Relaxed point defects in GdVO4 (I41/a)

Each is one defect in a periodic cell, named by the atoms that it adds and removes. Nearby atoms may have rearranged, and its site needn't be the most stable one. Unless it was free, the lattice is the bulk crystal's, which may come from another functional.

One O vacancy (Gd16O63V16, net moment 2 μB), relaxed in r2SCAN+U:
95
Lattice="-10.1456 0 0 0 -10.1456 0 15.2184 15.2184 11.3704" pbc="T T T"
O -3.741 -8.173 0.537
O -6.275 -4.515 0.521
O -8.802 -3.082 0.505
O -6.232 0.492 0.502
O -1.29 0.458 0.534
O -8.669 -8.191 0.612
O -1.224 -4.519 0.557
O -3.737 -3.122 0.559
V -0.249 -8.335 0.845
Gd -7.478 -1.335 1.35
Gd -7.582 -6.309 1.401
V 0.054 -3.766 1.422
V -5.02 1.27 1.442
Gd -2.549 -6.273 1.453
V -5.028 -3.804 1.452
Gd -2.486 -1.262 1.458
O -5.738 -2.499 2.342
O -0.613 -2.424 2.323
O -5.773 2.539 2.322
O -0.753 2.761 2.283
O -4.345 -5.073 2.384
O 0.771 -4.989 2.367
O -4.312 0.01 2.396
O 3.099 0.016 3.247
O 3.283 -5.054 3.363
O -1.812 -4.999 3.375
O -3.223 -2.498 3.422
O 1.864 -2.467 3.373
O -1.652 0.002 3.36
O -3.236 2.536 3.376
O 1.814 2.563 3.38
V -2.489 1.247 4.246
Gd -0.02 3.803 4.226
V -2.553 -3.795 4.328
V 2.551 -3.788 4.265
Gd 5.064 -1.255 4.29
V 2.5 1.275 4.256
Gd 5.071 3.767 4.275
Gd -0.029 -1.38 4.384
O 1.192 0.516 5.102
O 3.833 1.917 5.147
O 3.82 -3.095 5.202
O 6.4 0.509 5.173
O -1.263 1.987 5.182
O 1.264 5.639 5.157
O 6.323 5.59 5.196
O -1.258 -3.1 5.252
O -1.277 -0.558 6.248
O 3.81 -0.558 6.19
O 1.282 3.066 6.18
O 6.321 3.066 6.213
O -1.256 4.49 6.197
O 3.823 4.488 6.187
O 6.351 8.111 6.205
O 1.289 8.123 6.253
Gd 0.014 1.257 7.1
Gd 5.078 1.252 7.131
V 2.551 3.782 7.096
V 7.62 3.758 7.107
Gd 0.025 6.281 7.128
Gd 5.104 6.292 7.146
V 7.612 8.818 7.139
V 2.568 8.862 7.141
O 3.273 2.517 8.002
O 8.336 2.464 7.994
O 6.937 5.027 8.038
O 1.858 5.071 8.009
O 8.375 7.564 8.025
O 1.829 10.148 7.998
O 3.339 7.641 8.088
O 6.819 10.031 8.091
O 10.892 2.511 9.027
O 9.476 5.041 9.045
O 5.894 7.451 9.042
O 10.909 7.566 9.031
O 9.454 10.122 9.033
O 5.834 2.541 9.06
O 4.376 5.043 9.072
O 4.33 10.248 9.064
V 5.211 8.889 9.787
V 10.207 8.858 9.933
V 5.118 3.79 9.993
V 10.195 3.774 9.953
Gd 7.676 6.322 9.984
Gd 12.692 6.301 9.956
Gd 7.633 11.356 9.954
Gd 12.734 11.413 9.954
O 11.502 9.571 10.823
O 6.382 4.528 10.925
O 11.476 4.47 10.86
O 8.973 8.142 10.874
O 6.476 9.6 10.858
O 8.922 13.186 10.86
O 13.997 13.188 10.881
O 14.122 7.995 10.952
